Relaxed surfaces of VTe2 (C2/m)

Miller indices refer to the conventional cell with roughly a = 14.6 Å, b = 3.8 Å, c = 9.3 Å, beta = 109.4°. A slab's termination, or an adsorbate's site, needn't be the most stable one. Unless it was free, the lattice is the bulk crystal's, which may come from another functional.

A (20-1) slab with OH added as an adsorbate (1 H, 1 O, 24 Te and 12 V atoms, net moment 15.7 μB), relaxed in RPBE with the first 22 atoms held:
38
Lattice="7.5758 0 0 1.8939 9.6267 0 0 0 24.5235" pbc="T T F"
Te 1.893 0.999 4.654
Te 5.681 0.999 4.654
Te 3.788 4.131 4.688
Te 7.576 4.131 4.688
Te 1.894 7.392 4.916
Te 5.682 7.392 4.916
V 3.788 0.133 6.415
V 7.576 0.133 6.415
V 1.894 3.105 6.449
V 5.682 3.105 6.449
V 3.788 6.076 6.481
V 7.576 6.076 6.481
Te 3.788 8.444 7.98
Te 7.576 8.444 7.98
Te 3.788 2.078 8.209
Te 7.576 2.078 8.209
Te 1.895 5.211 8.243
Te 5.683 5.211 8.243
Te 1.894 1.125 13.815
Te 5.681 1.125 13.815
Te 1.892 7.619 13.78
Te 5.68 7.619 13.78
Te 7.592 4.406 14.102
Te 3.791 4.325 14.211
V 7.557 0.037 15.573
V 3.807 0.133 15.616
V 3.969 6.817 15.579
V 7.409 6.833 15.574
V 1.759 2.918 15.659
V 5.827 3.012 15.66
Te 1.893 5.459 16.765
Te 5.706 5.406 17.173
Te 3.787 2.219 17.359
Te 3.792 8.694 17.375
Te 7.579 8.703 17.394
Te 7.576 2.118 17.491
O 1.736 5.678 18.797
H 2.596 5.425 19.181

A (20-1) slab with C added as an adsorbate (1 C, 24 Te and 12 V atoms, net moment 14 μB), relaxed in RPBE with the first 22 atoms held:
37
Lattice="7.5758 0 0 1.8939 9.6267 0 0 0 24.5235" pbc="T T F"
Te 1.893 0.999 4.654
Te 5.681 0.999 4.654
Te 3.788 4.131 4.688
Te 7.576 4.131 4.688
Te 1.894 7.392 4.916
Te 5.682 7.392 4.916
V 3.788 0.133 6.415
V 7.576 0.133 6.415
V 1.894 3.105 6.449
V 5.682 3.105 6.449
V 3.788 6.076 6.481
V 7.576 6.076 6.481
Te 3.788 8.444 7.98
Te 7.576 8.444 7.98
Te 3.788 2.078 8.209
Te 7.576 2.078 8.209
Te 1.895 5.211 8.243
Te 5.683 5.211 8.243
Te 1.894 1.125 13.815
Te 5.681 1.125 13.815
Te 1.892 7.619 13.78
Te 5.68 7.619 13.78
Te 7.573 4.302 14.136
Te 3.799 4.417 14.207
V 7.531 6.767 15.543
V 7.568 0.083 15.584
V 3.84 6.834 15.557
V 3.787 0.468 15.677
C 3.777 2.652 15.703
V 1.833 2.934 15.748
V 5.722 2.95 15.752
Te 1.871 5.435 17.043
Te 5.706 5.432 17.12
Te 7.55 8.722 17.326
Te 3.814 8.731 17.356
Te 7.574 2.11 17.525
Te 3.793 2.248 17.826

A (20-1) slab with CO added as an adsorbate (1 C, 1 O, 24 Te and 12 V atoms, net moment 14.9 μB), relaxed in RPBE with the first 22 atoms held:
38
Lattice="7.5758 0 0 1.8939 9.6267 0 0 0 24.5235" pbc="T T F"
Te 1.893 0.999 4.654
Te 5.681 0.999 4.654
Te 3.788 4.131 4.688
Te 7.576 4.131 4.688
Te 1.894 7.392 4.916
Te 5.682 7.392 4.916
V 3.788 0.133 6.415
V 7.576 0.133 6.415
V 1.894 3.105 6.449
V 5.682 3.105 6.449
V 3.788 6.076 6.481
V 7.576 6.076 6.481
Te 3.788 8.444 7.98
Te 7.576 8.444 7.98
Te 3.788 2.078 8.209
Te 7.576 2.078 8.209
Te 1.895 5.211 8.243
Te 5.683 5.211 8.243
Te 1.894 1.125 13.815
Te 5.681 1.125 13.815
Te 1.892 7.619 13.78
Te 5.68 7.619 13.78
Te 3.784 4.389 14.042
Te 7.572 4.388 14.044
V 3.786 6.755 15.543
V 7.575 6.756 15.544
V 3.787 0.098 15.575
V 7.573 0.099 15.576
V 1.893 3.07 15.605
V 5.676 3.07 15.605
Te 1.893 5.437 17.106
Te 5.681 5.438 17.105
Te 3.786 8.699 17.336
Te 7.573 8.699 17.337
Te 3.784 2.207 17.369
Te 7.572 2.208 17.367
O 7.394 0.023 21.609
C 2.203 8.741 22.091

A (20-1) slab (12 Te and 6 V atoms, net moment 8.8 μB), relaxed in r2SCAN+rVV10:
18
Lattice="3.7879 0 0 1.8939 9.6267 0 0 0 24.4786" pbc="T T F"
Te 1.894 1.102 7.258
Te 3.788 4.215 7.293
Te 1.894 7.453 7.675
V 3.788 0.276 8.986
V 1.894 3.18 9.02
V 3.788 6.076 9.114
Te 3.788 8.513 10.432
Te 3.788 2.173 10.747
Te 1.894 5.228 10.821
Te 1.894 1.031 13.732
Te 1.894 7.602 13.658
Te 3.788 4.317 14.047
V 3.788 6.754 15.364
V 3.788 0.023 15.459
V 1.894 2.927 15.493
Te 1.894 5.377 16.804
Te 3.788 2.102 17.221
Te 3.788 8.615 17.186
